Relaxed surfaces of Nb3Mg4Y (P4/mmm)

Miller indices refer to the conventional cell with roughly a = 4.7 Å, c = 16.4 Å. A slab's termination, or an adsorbate's site, needn't be the most stable one. Unless it was free, the lattice is the bulk crystal's, which may come from another functional.

A (001) slab (8 Mg, 6 Nb and 2 Y atoms), relaxed in r2SCAN with the first 8 atoms held:
16
Lattice="4.8083 0 0 0 4.8083 0 0 0 28.2023" pbc="T T F"
Nb 0 0 11.545
Nb 2.404 2.404 11.527
Nb 2.404 0 12.984
Nb 0 2.404 12.984
Nb 0 0 14.423
Nb 2.404 2.404 14.441
Mg 2.404 0 16.213
Mg 0 2.404 16.213
Y 0 0 7.535
Mg 2.404 2.404 7.789
Mg 2.404 0 9.721
Mg 0 2.404 9.721
Y 0 0 18.349
Mg 2.404 2.404 18.307
Mg 2.404 0 20.468
Mg 0 2.404 20.468
